Relaxed crystal structures

Na2InBi5 (I4/mmm), relaxed in r2SCAN+rVV10:
{"group": "I4/mmm", "cell": {"a": 6.907, "c": 9.706}, "sites": [["Na", "4c", 0, 0.5, 0], ["In", "2a", 0, 0, 0], ["Bi", "2b", 0, 0, 0.5], ["Bi", "8f", 0.25, 0.25, 0.25]]}

Li2PdIn (F-43m), relaxed in r2SCAN+rVV10:
{"group": "F-43m", "cell": {"a": 6.334}, "sites": [["Li", "4a", 0, 0, 0], ["Li", "4c", 0.25, 0.25, 0.25], ["Pd", "4b", 0.5, 0.5, 0.5], ["In", "4d", 0.75, 0.75, 0.75]]}

Li2PtIn (F-43m), relaxed in r2SCAN+rVV10:
{"group": "F-43m", "cell": {"a": 6.305}, "sites": [["Li", "4a", 0, 0, 0], ["Li", "4c", 0.25, 0.25, 0.25], ["Pt", "4b", 0.5, 0.5, 0.5], ["In", "4d", 0.75, 0.75, 0.75]]}

Li2PdIn (F-43m), relaxed in PBEsol:
{"group": "F-43m", "cell": {"a": 6.311}, "sites": [["Li", "4a", 0, 0, 0], ["Li", "4c", 0.25, 0.25, 0.25], ["Pd", "4b", 0.5, 0.5, 0.5], ["In", "4d", 0.75, 0.75, 0.75]]}

SrPdIn6 (P4/mmm), relaxed in r2SCAN+rVV10:
{"group": "P4/mmm", "cell": {"a": 4.714, "c": 9.198}, "sites": [["Sr", "1a", 0, 0, 0], ["Pd", "1b", 0, 0, 0.5], ["In", "2h", 0.5, 0.5, 0.1492], ["In", "4i", 0, 0.5, 0.3369]]}

Li2NiIn (F-43m), relaxed in r2SCAN+rVV10:
{"group": "F-43m", "cell": {"a": 6.142}, "sites": [["Li", "4a", 0, 0, 0], ["Li", "4c", 0.25, 0.25, 0.25], ["Ni", "4b", 0.5, 0.5, 0.5], ["In", "4d", 0.75, 0.75, 0.75]]}

Li3Ir2In3 (R3m), relaxed in r2SCAN+rVV10:
{"group": "R3m", "cell": {"a": 4.504, "c": 22.105}, "sites": [["Li", "3a", 0, 0, 0], ["Li", "3a", 0, 0, 0.1253], ["Li", "3a", 0, 0, 0.4965], ["Ir", "3a", 0, 0, 0.2503], ["Ir", "3a", 0, 0, 0.7452], ["In", "3a", 0, 0, 0.3774], ["In", "3a", 0, 0, 0.6212], ["In", "3a", 0, 0, 0.8678]]}

La5IrIn2 (Pbam), relaxed in r2SCAN+rVV10:
{"group": "Pbam", "cell": {"a": 8.144, "b": 12.638, "c": 4.932}, "sites": [["La", "2a", 0, 0, 0], ["La", "4g", 0.133, 0.2999, 0], ["La", "4h", 0.1855, 0.5701, 0.5], ["Ir", "2c", 0, 0.5, 0], ["In", "4h", 0.0797, 0.8321, 0.5]]}

Th3In (Pm-3m), relaxed in r2SCAN+rVV10:
{"group": "Pm-3m", "cell": {"a": 4.938}, "sites": [["Th", "3c", 0, 0.5, 0.5], ["In", "1a", 0, 0, 0]]}
